Relaxed point defects in CsGaSeTe (C2/c)

Each is one defect in a periodic cell, named by the atoms that it adds and removes. Nearby atoms may have rearranged, and its site needn't be the most stable one. Unless it was free, the lattice is the bulk crystal's, which may come from another functional.

Ga in place of one Te atom (Cs16Ga17Se16Te15, charge +2, atomic moments summing to 0.5 μB), loosely relaxed in r2SCAN:
64
Lattice="11.6499 0 0.0037 0 11.6506 0 -2.9061 0 17.3092" pbc="T T T"
Te 5.092 2.176 1.33
Te 10.99 7.95 1.349
Te 8.048 5.046 1.497
Te 2.187 10.918 1.478
Cs 2.194 5.088 2.036
Cs 8.007 10.919 2.04
Cs 10.918 2.163 2.082
Cs 5.09 8.005 2.07
Ga 3.693 0.762 3.04
Ga 6.507 3.571 3.043
Ga 9.543 6.567 3.048
Ga 0.7 9.406 3.045
Se 2.223 2.181 4.327
Se 7.978 2.164 4.342
Se 5.102 5.051 4.333
Se 2.166 7.998 4.349
Se 8.056 7.989 4.311
Se 5.104 10.945 4.337
Se 10.917 10.865 4.329
Se -0.7 5.104 4.35
Ga 6.51 0.76 5.644
Ga 3.697 3.577 5.634
Ga 0.695 6.588 5.647
Ga 9.517 9.389 5.628
Cs -0.717 2.151 6.637
Cs 8.01 5.091 6.649
Cs 5.12 7.992 6.641
Cs 2.19 10.911 6.646
Te 2.198 5.075 7.192
Te 8.019 10.895 7.183
Te 5.105 2.177 7.339
Te -0.733 7.99 7.334
Te 9.489 3.648 10.015
Te 3.681 9.454 9.993
Te 0.776 0.709 10.076
Te 6.559 6.568 10.175
Cs 6.505 0.617 10.523
Cs 0.846 6.613 10.523
Cs 3.68 3.661 10.554
Cs 9.454 9.438 10.553
Ga -0.711 2.196 11.605
Ga 8.074 5.064 11.637
Ga 5.049 8.075 11.738
Ga 2.253 10.87 11.671
Se 0.728 9.466 12.945
Se -2.049 0.685 12.971
Se 3.654 0.738 12.956
Se 0.798 3.523 12.977
Se 3.626 6.598 13.027
Se 6.521 9.487 13.046
Se 6.723 3.76 13.222
Se 9.371 6.41 13.229
Ga 8.035 1.96 14.136
Ga -0.501 5.06 14.16
Ga 2.2 8.098 14.266
Ga 5.015 10.912 14.278
Ga 8.589 4.551 15.188
Cs 0.785 0.661 15.407
Cs 3.71 3.614 15.452
Cs -2.126 9.433 15.45
Cs 6.071 6.993 15.648
Te 6.616 0.725 15.889
Te 0.756 6.506 15.885
Te 3.451 9.653 16.005

Ga in place of one Te atom (Cs16Ga17Se16Te15, charge -2, atomic moments summing to 0.3 μB), relaxed in r2SCAN:
64
Lattice="11.6499 0 0.0037 0 11.6506 0 -2.9061 0 17.3092" pbc="T T T"
Te 5.095 2.187 1.304
Te 10.922 8.007 1.311
Te 7.984 5.099 1.472
Te 2.178 10.919 1.457
Cs 10.902 2.182 1.947
Cs 2.193 5.096 1.933
Cs 8.014 10.925 1.932
Cs 5.079 8.005 1.953
Ga 3.684 0.775 3.011
Ga 6.491 3.588 3.032
Ga 9.501 6.602 3.018
Ga 0.682 9.414 3.019
Se 2.206 2.185 4.307
Se 7.974 2.185 4.329
Se 5.089 5.065 4.34
Se 10.911 5.126 4.315
Se 2.147 7.995 4.321
Se 8.031 8.009 4.327
Se 5.098 10.948 4.306
Se 10.912 10.884 4.319
Ga 6.498 0.769 5.626
Ga 3.675 3.581 5.631
Ga 0.674 6.588 5.63
Ga 9.505 9.418 5.634
Cs -0.753 2.179 6.723
Cs 2.191 10.911 6.714
Cs 8.005 5.098 6.764
Cs 5.084 7.997 6.774
Te 2.169 5.08 7.187
Te 7.988 10.91 7.185
Te 5.085 2.172 7.328
Te -0.735 8.004 7.324
Ga 0.715 0.732 9.764
Te 9.476 3.646 9.995
Te 3.645 9.465 9.993
Te 6.553 6.56 10.178
Cs 6.561 0.731 10.715
Cs 3.607 3.622 10.727
Cs 0.728 6.55 10.714
Cs 9.475 9.491 10.728
Ga -0.543 2.006 11.493
Ga 2 11.113 11.477
Ga 8.098 5.019 11.672
Ga 5.009 8.094 11.68
Se 3.634 0.708 12.991
Se 9.465 0.758 12.999
Se 0.698 3.643 13.006
Se 6.604 3.646 13.018
Se -2.187 6.51 13.028
Se 3.633 6.608 13.03
Se 0.751 9.472 12.982
Se 6.493 9.469 13.035
Ga 8.081 2.199 14.297
Ga -0.744 5.027 14.305
Ga 2.181 8.092 14.296
Ga 5.012 10.923 14.302
Cs 0.729 0.725 15.223
Cs 3.632 3.635 15.266
Cs 6.545 6.55 15.306
Cs -2.17 9.494 15.268
Te 6.545 0.743 15.9
Te 0.721 6.564 15.903
Te -2.182 3.629 16.023
Te 3.621 9.478 16.021

Ga in place of one Cs atom (Cs15Ga17Se16Te16, charge +2), relaxed in r2SCAN:
64
Lattice="11.6499 0 0.0037 0 11.6506 0 -2.9061 0 17.3092" pbc="T T T"
Te 4.96 2.26 1.365
Te 7.927 4.989 1.43
Te 11.002 7.874 1.355
Te 2.06 10.86 1.433
Cs 2.202 5.12 1.823
Cs 10.852 2.133 1.859
Cs 5.054 7.978 1.867
Cs 7.982 10.914 1.889
Ga 3.889 0.417 2.747
Ga 9.168 6.799 2.741
Ga 6.484 3.534 3.107
Ga 0.618 9.398 3.098
Se 7.969 2.116 4.316
Se 10.85 10.891 4.302
Se 2.203 2.223 4.369
Se -0.698 5.137 4.363
Se 5.102 5.08 4.373
Se 2.16 8.028 4.384
Se 7.977 7.96 4.385
Se 5.027 10.896 4.415
Ga 0.798 3.729 5.424
Ga 9.463 9.459 5.636
Ga 6.531 0.737 5.655
Ga 3.885 3.55 5.693
Ga 0.625 6.817 5.702
Cs 8.095 4.871 6.837
Cs 5.158 8.029 6.846
Cs 1.902 11.049 6.862
Te 2.083 5.009 7.238
Te 7.912 10.826 7.212
Te 5.077 2.078 7.398
Te -0.864 8.011 7.391
Te 9.514 3.607 10.008
Te 3.622 9.442 9.983
Te 6.549 6.5 10.133
Te 0.723 0.741 10.165
Cs 6.602 0.717 10.737
Cs 3.629 3.588 10.814
Cs 0.687 6.523 10.789
Cs 9.466 9.499 10.751
Ga -0.773 2.214 11.731
Ga 8.085 5 11.682
Ga 5.045 8.027 11.668
Ga 2.215 10.869 11.683
Se -2.178 0.746 13.04
Se 3.646 0.651 13.007
Se 6.596 3.619 13.006
Se 9.441 6.494 13.021
Se 3.637 6.573 12.995
Se 6.511 9.426 12.99
Se 0.765 9.453 13.007
Se 0.681 3.617 13.061
Ga 8.046 2.212 14.322
Ga -0.799 5.035 14.327
Ga 2.228 8.037 14.298
Ga 5.056 10.837 14.298
Cs 3.643 3.608 15.232
Cs -2.202 9.436 15.22
Cs 0.721 0.684 15.285
Cs 6.53 6.515 15.262
Te 6.545 0.692 15.868
Te 0.719 6.547 15.866
Te -2.212 3.628 16.031
Te 3.65 9.427 16.009

Ga in place of one Cs atom (Cs15Ga17Se16Te16, charge +1, atomic moments summing to 0.6 μB), relaxed in r2SCAN:
64
Lattice="11.6499 0 0.0037 0 11.6506 0 -2.9061 0 17.3092" pbc="T T T"
Te 4.977 2.226 1.367
Te 10.96 7.899 1.363
Te 7.992 4.983 1.454
Te 2.069 10.906 1.452
Cs 2.254 5.183 1.847
Cs 10.859 2.127 1.926
Cs 5.073 8 1.923
Cs 7.963 10.892 1.936
Ga 9.37 6.594 2.948
Ga 3.669 0.637 2.953
Ga 6.497 3.532 3.071
Ga 0.612 9.418 3.069
Se 2.224 2.343 4.221
Se -0.578 5.151 4.218
Se 7.949 2.095 4.32
Se 10.825 10.879 4.311
Se 5.173 5.111 4.359
Se 7.994 7.924 4.35
Se 2.185 8.101 4.369
Se 4.994 10.918 4.366
Ga 6.476 0.72 5.639
Ga 3.819 3.605 5.599
Ga 0.676 6.746 5.602
Ga 9.446 9.408 5.626
Ga 0.387 3.314 5.79
Cs 8.132 4.849 6.742
Cs 5.131 8.015 6.775
Cs 1.896 11.077 6.768
Te 2.102 5.026 7.127
Te 7.911 10.831 7.2
Te 5.014 2.118 7.333
Te -0.822 7.944 7.326
Te 9.516 3.614 10.02
Te 3.631 9.459 9.99
Te 6.564 6.515 10.14
Te 0.727 0.75 10.179
Cs 6.591 0.725 10.683
Cs 3.63 3.598 10.746
Cs 0.698 6.526 10.729
Cs 9.478 9.495 10.687
Ga -0.775 2.219 11.745
Ga 8.084 5.012 11.699
Ga 5.053 8.037 11.675
Ga 2.225 10.875 11.699
Se -2.18 0.741 13.043
Se 3.652 0.664 13.021
Se 6.592 3.625 13.013
Se 9.455 6.505 13.027
Se 3.648 6.568 12.99
Se 6.524 9.437 12.993
Se 0.766 9.457 13.01
Se 0.692 3.623 13.059
Ga 8.052 2.219 14.328
Ga -0.793 5.037 14.334
Ga 2.241 8.041 14.289
Ga 5.066 10.844 14.307
Cs 0.726 0.691 15.344
Cs 3.648 3.62 15.31
Cs 6.536 6.527 15.328
Cs -2.187 9.442 15.297
Te 6.557 0.696 15.875
Te 0.74 6.552 15.851
Te -2.204 3.629 16.039
Te 3.657 9.424 16.006

One Cs vacancy (Cs31Ga32Se32Te32, charge -1), relaxed in r2SCAN:
127
Lattice="11.6499 -11.6506 0.0037 11.6499 11.6506 0.0037 -2.9061 0 17.3092" pbc="T T T"
Te 10.911 -3.611 1.295
Te 5.128 2.166 1.298
Te 16.732 2.208 1.297
Te 10.951 7.986 1.296
Te 13.825 -0.714 1.427
Te 8.036 5.075 1.422
Te 8.02 -6.564 1.47
Te 2.174 -0.72 1.474
Cs 13.853 -6.533 1.971
Cs 5.086 -3.648 2.016
Cs 16.748 -3.646 1.993
Cs 8.005 -0.726 1.989
Cs 19.657 -0.73 1.972
Cs 10.914 2.173 1.967
Cs 13.848 5.116 1.988
Cs 10.917 -9.469 2.134
Ga 9.544 -5.054 3.015
Ga 12.339 -2.221 2.997
Ga 3.68 0.807 3.02
Ga 15.339 0.777 2.993
Ga 6.525 3.594 2.995
Ga 18.17 3.565 3.027
Ga 9.521 6.591 2.991
Ga 12.304 9.429 3.028
Se 10.976 -6.498 4.298
Se 8.054 -3.666 4.326
Se 13.816 -3.602 4.313
Se 10.92 -0.766 4.313
Se 5.062 -0.681 4.34
Se 16.716 -0.705 4.307
Se 19.615 2.132 4.307
Se 2.233 2.244 4.29
Se 7.971 2.179 4.324
Se 13.877 2.191 4.306
Se 5.136 5.076 4.298
Se 10.931 5.137 4.316
Se 16.779 5.053 4.336
Se 8.035 7.977 4.293
Se 13.791 8.046 4.348
Se 10.868 10.877 4.299
Ga 12.363 -5.039 5.621
Ga 9.51 -2.239 5.619
Ga 18.15 0.745 5.623
Ga 6.49 0.775 5.631
Ga 3.697 3.629 5.609
Ga 15.347 3.595 5.622
Ga 12.333 6.612 5.631
Ga 9.482 9.409 5.613
Cs 16.757 -3.653 6.643
Cs 8.215 -6.755 6.664
Cs 5.11 -3.651 6.672
Cs 13.831 -0.719 6.672
Cs 1.942 -0.479 6.698
Cs 10.934 2.175 6.671
Cs 8.007 5.106 6.669
Te 13.921 -6.47 7.182
Te 19.569 -0.825 7.181
Te 8.018 -0.723 7.179
Te 13.833 5.089 7.181
Te 10.948 -3.619 7.319
Te 5.11 2.228 7.322
Te 16.726 2.155 7.323
Te 10.882 7.991 7.324
Te 9.493 -8.025 10.017
Te 3.642 -2.171 9.98
Te 15.307 -2.187 9.975
Te 9.481 3.639 9.977
Te 6.572 -5.102 10.125
Te 12.383 0.732 10.118
Te 6.559 6.554 10.12
Te 0.723 0.74 10.156
Cs 12.363 -5.133 10.62
Cs 9.45 -2.186 10.631
Cs 6.556 0.711 10.624
Cs 18.237 0.741 10.618
Cs 3.61 3.632 10.621
Cs 15.295 3.655 10.632
Cs 12.396 6.553 10.625
Cs 9.478 9.497 10.622
Ga 10.884 -9.422 11.728
Ga 8.076 -6.611 11.69
Ga 5.06 -3.594 11.667
Ga 16.71 -3.593 11.684
Ga 2.226 -0.762 11.688
Ga 13.893 -0.776 11.669
Ga 10.887 2.231 11.683
Ga 8.065 5.052 11.672
Se 9.463 -10.89 13.029
Se 6.584 -8.005 13.001
Se 12.347 -8.009 13.042
Se 3.649 -5.064 12.98
Se 9.461 -5.125 13.014
Se 15.291 -5.063 12.98
Se 0.771 -2.197 12.991
Se 6.525 -2.192 12.993
Se 12.415 -2.186 12.965
Se 18.174 -2.182 12.996
Se 3.655 0.687 13.004
Se 15.298 0.694 12.98
Se 9.469 0.762 12.98
Se 6.591 3.636 12.968
Se 12.351 3.641 12.992
Se 9.475 6.52 12.981
Ga 8.044 -9.415 14.313
Ga 10.863 -6.597 14.323
Ga 2.236 -3.605 14.293
Ga 13.874 -3.595 14.281
Ga 5.058 -0.784 14.304
Ga 16.706 -0.766 14.299
Ga 8.053 2.229 14.285
Ga 10.878 5.051 14.295
Cs 6.548 -5.107 15.339
Cs 9.475 -2.173 15.321
Cs 12.377 0.722 15.322
Cs 3.66 3.648 15.326
Cs 15.306 3.651 15.336
Cs 6.555 6.545 15.322
Cs 9.478 9.473 15.342
Cs 0.726 0.713 15.353
Te 12.38 -5.081 15.861
Te 6.564 0.728 15.853
Te 18.192 0.734 15.877
Te 12.385 6.545 15.859
Te 9.452 -8.012 16.021
Te 3.645 -2.201 16
Te 15.284 -2.188 15.982
Te 9.461 3.64 15.987
